Relaxed surfaces of ReAlCs2C6N6 (Fm-3m)

Miller indices refer to the conventional cell with roughly a = 10.4 Å. A slab's termination, or an adsorbate's site, needn't be the most stable one. Unless it was free, the lattice is the bulk crystal's, which may come from another functional.

A (100) slab (2 Al, 12 C, 4 Cs, 12 N and 2 Re atoms), relaxed in r2SCAN+rVV10 with the first 16 atoms held:
32
Lattice="7.2909 0 0 0 7.2909 0 0 0 24.7415" pbc="T T F"
Re 0 0 11.396
C 1.436 1.436 11.396
C 5.855 1.436 11.396
N 2.267 2.267 11.396
N 5.024 2.267 11.396
Al 3.645 3.645 11.396
N 2.267 5.024 11.396
N 5.024 5.024 11.396
C 1.436 5.855 11.396
C 5.855 5.855 11.396
N 3.645 3.645 13.345
C 0 0 13.427
Cs 3.645 0 13.974
Cs 0 3.645 13.974
C 3.645 3.645 14.521
N 0 0 14.602
N 0 0 8.132
C 3.645 3.645 8.24
Cs 3.645 0 9.073
Cs 0 3.645 9.073
C 0 0 9.306
N 3.645 3.645 9.409
Al 0 0 16.448
Re 3.645 3.645 16.437
C 2.196 2.196 16.577
C 5.095 2.196 16.577
C 2.196 5.095 16.577
C 5.095 5.095 16.577
N 1.365 1.365 16.679
N 5.926 1.365 16.679
N 1.365 5.926 16.679
N 5.926 5.926 16.679

A (110) slab (3 Al, 18 C, 6 Cs, 18 N and 3 Re atoms), relaxed in r2SCAN+rVV10 with the first 16 atoms held:
48
Lattice="7.2909 0 0 0 10.3109 0 0 0 28.2049" pbc="T T F"
N 2.267 0 12.724
N 5.024 0 12.724
C 2.21 5.155 12.667
C 5.081 5.155 12.667
Al 3.645 0 14.102
N 3.645 1.949 14.102
Cs 0 2.578 14.102
C 3.645 3.125 14.102
Re 3.645 5.155 14.102
C 3.645 7.186 14.102
Cs 0 7.733 14.102
N 3.645 8.361 14.102
N 2.267 0 15.481
N 5.024 0 15.481
C 2.21 5.155 15.538
C 5.081 5.155 15.538
N 2.137 0 8.014
N 5.154 0 8.014
C 1.368 0 8.893
C 5.922 0 8.893
Cs 3.645 2.026 9.929
Cs 3.645 8.285 9.929
N 0 3.297 10.188
N 0 7.014 10.188
C 0 2.096 10.314
C 0 8.215 10.314
Re 0 0 10.455
Al 0 5.155 10.678
N 1.449 5.155 11.77
N 5.842 5.155 11.77
C 1.434 0 11.884
C 5.857 0 11.884
C 1.434 0 16.321
C 5.857 0 16.321
N 1.449 5.155 16.435
N 5.842 5.155 16.435
Al 0 5.155 17.527
Re 0 0 17.75
C 0 2.096 17.891
C 0 8.215 17.891
N 0 3.297 18.017
N 0 7.014 18.017
Cs 3.645 2.026 18.276
Cs 3.645 8.285 18.276
C 1.368 0 19.311
C 5.922 0 19.311
N 2.137 0 20.191
N 5.154 0 20.191

A (410) slab (9 Al, 54 C, 18 Cs, 54 N and 9 Re atoms), relaxed in r2SCAN+rVV10 with the first 70 atoms held:
144
Lattice="10.3109 0 0 -5.1555 21.2565 0 0 0 30.2709" pbc="T T F"
Al 0 5.002 12.551
N 1.949 5.002 12.551
C 3.125 5.002 12.551
Re 5.155 5.002 12.551
C 7.186 5.002 12.551
N 8.361 5.002 12.551
N 0 6.893 13.023
C 5.155 6.971 13.043
C 5.155 15.497 13.082
N 0 15.477 13.16
Cs -2.578 18.131 13.176
Cs 2.578 18.131 13.176
N 0 20.784 13.192
C 0 8.033 13.309
N 5.155 8.112 13.328
C 5.155 20.764 13.27
C -2.031 10.003 13.801
Re 0 10.003 13.801
C 2.031 10.003 13.801
N 3.206 10.003 13.801
Al 5.155 10.003 13.801
N 7.105 10.003 13.801
N 5.155 11.894 14.274
C 0 11.973 14.294
C 0 20.499 14.332
Cs 2.578 1.876 14.426
Cs 7.733 1.876 14.426
N 0 4.529 14.442
N 5.155 20.479 14.411
C 5.155 4.509 14.521
C 5.155 13.035 14.559
N 0 13.113 14.579
C -3.125 15.005 15.051
N -1.949 15.005 15.051
Al 0 15.005 15.051
N 1.949 15.005 15.051
C 3.125 15.005 15.051
Re 5.155 15.005 15.051
N 0 16.896 15.524
C 5.155 16.974 15.544
C 0 4.244 15.582
N 5.155 4.224 15.661
Cs 2.578 6.877 15.677
Cs 7.733 6.877 15.677
N 5.155 9.53 15.692
C 0 9.511 15.771
C 0 18.036 15.809
N 5.155 18.115 15.829
N -3.206 20.006 16.302
C -2.031 20.006 16.302
Re 0 20.006 16.302
C 2.031 20.006 16.302
N 3.206 20.006 16.302
Al 5.155 20.006 16.302
N 0 0.641 16.775
C 5.155 0.72 16.794
C 5.155 9.245 16.833
N 0 9.225 16.911
Cs -2.578 11.879 16.927
Cs 2.578 11.879 16.927
N 0 14.532 16.943
C 5.155 14.512 17.021
C 0 1.781 17.06
N 5.155 1.86 17.079
Re 0 3.751 17.552
C 2.031 3.751 17.552
N 3.206 3.751 17.552
Al 5.155 3.751 17.552
N 7.105 3.751 17.552
C 8.28 3.751 17.552
N 0 1.522 8.418
C 0 0.84 9.373
C 0 5.965 9.526
N 5.155 6.096 9.471
Cs 2.346 3.244 9.622
Cs 7.965 3.244 9.622
N 0 5.571 10.627
C 5.155 5.668 10.563
N 0 10.719 10.617
N 5.155 18.139 10.649
C 5.155 10.75 10.735
C 5.155 19.295 10.806
Cs 2.546 8.18 10.866
Cs 7.765 8.18 10.866
N -1.863 21.177 11.113
N 1.863 21.177 11.113
C -3.063 21.236 11.205
C 3.063 21.236 11.205
Re 0 0.069 11.326
Al 5.155 0.237 11.508
N 5.155 2.04 11.458
C 0 1.992 11.824
C 0 10.488 11.768
C 5.155 3.145 11.916
N 5.155 10.475 11.871
N 5.155 15.46 11.909
N 0 3.16 12.033
Cs -2.662 13.156 12.113
Cs 2.662 13.156 12.113
C 0 15.869 12.059
C 0 14.118 18.055
Cs -2.727 16.746 18.137
Cs 2.727 16.746 18.137
C 0 5.681 18.17
N 5.155 14.215 18.163
N 5.155 19.472 18.222
N 5.155 5.5 18.309
C 0 19.657 18.261
C 5.155 6.678 18.389
N 0 6.8 18.535
Al 0 8.662 18.68
Re 5.155 8.713 18.675
N -1.94 8.654 18.835
N 1.94 8.654 18.835
C 3.115 8.68 18.778
C 7.196 8.68 18.778
C 5.155 10.638 19.303
C 5.155 19.052 19.341
N 0 19.536 19.439
C 0 3.185 19.549
N 0 10.364 19.548
Cs 2.053 0.602 19.731
Cs 8.258 0.602 19.731
C 0 11.529 19.655
N 5.155 11.753 19.688
Re 0 13.582 19.894
Al 5.155 13.642 19.926
C -2.044 13.559 20.023
C 2.044 13.559 20.023
N -3.217 13.568 20.105
N 3.217 13.568 20.105
C 0 15.497 20.284
N 0 16.677 20.426
N 0 2.747 20.634
N 5.155 15.342 20.766
C 5.155 16.52 20.861
Al 0 18.414 20.881
Re 5.155 18.513 21.176
C -3.058 18.561 21.294
C 3.058 18.561 21.294
N -1.865 18.628 21.365
N 1.865 18.628 21.365
C 5.155 20.411 22.001
N 0 0.2 22.524

A (210) slab (5 Al, 30 C, 10 Cs, 30 N and 5 Re atoms), relaxed in r2SCAN+rVV10 with the first 36 atoms held:
80
Lattice="10.3109 0 0 -5.1555 11.5279 0 0 0 29.9037" pbc="T T F"
C 5.155 7.825 12.419
N 0 7.789 12.491
N 5.155 4.049 12.801
C 0 4.122 12.837
Cs -2.578 10.375 13.082
Cs 2.578 10.375 13.082
C 5.155 5.101 13.327
N 0 5.173 13.363
C 0 1.398 13.746
N 5.155 1.434 13.673
N -1.949 6.917 14.235
Al 0 6.917 14.235
N 1.949 6.917 14.235
C 3.125 6.917 14.235
Re 5.155 6.917 14.235
C 7.186 6.917 14.235
C 5.155 0.908 14.724
N 0 0.872 14.797
N 0 8.66 15.107
C 5.155 8.733 15.143
Cs 2.578 3.458 15.388
Cs 7.733 3.458 15.388
C 0 9.712 15.632
N 5.155 9.784 15.669
N 0 6.045 15.979
C 5.155 6.009 16.051
Al 0 0 16.541
N 1.949 0 16.541
C 3.125 0 16.541
Re 5.155 0 16.541
C 7.186 0 16.541
N 8.361 0 16.541
C 0 5.519 17.03
N 5.155 5.483 17.102
N 0 1.744 17.412
C 5.155 1.816 17.449
N 0 6.732 7.749
C 0 7.613 8.517
N 0 3.918 9.122
N -3.28 9.156 9.451
N 3.28 9.156 9.451
C -2.094 9.231 9.588
C 2.094 9.231 9.588
Re 0 9.27 9.76
Al 5.155 9.394 9.89
C 0 3.283 10.103
N 5.155 11.095 10.392
Cs -2.093 5.799 10.469
Cs 2.093 5.799 10.469
C 0 11.128 10.547
C 0 0.597 10.977
N 5.155 0.709 10.956
N 5.155 8.288 11.335
C 0 8.394 11.46
N 3.234 2.462 11.777
N 7.076 2.462 11.777
Re 0 2.307 11.94
C 2.057 2.379 11.854
C 8.254 2.379 11.854
Al 5.155 2.269 12.031
C 0 2.815 17.915
Cs -2.222 8.205 17.872
Cs 2.222 8.205 17.872
N 5.155 2.789 18.121
N 5.155 10.578 18.292
C 0 10.91 18.542
Al 5.155 4.52 18.63
Re 0 4.594 18.834
C 2.096 4.655 18.984
C 8.214 4.655 18.984
N 3.294 4.7 19.103
N 7.017 4.7 19.103
C 5.155 9.891 19.238
C 0 6.48 19.732
N 0 10.864 19.713
Cs 2.359 1.098 19.891
Cs 7.952 1.098 19.891
N 0 7.61 20.037
C 0 3.439 20.585
N 0 2.585 21.388
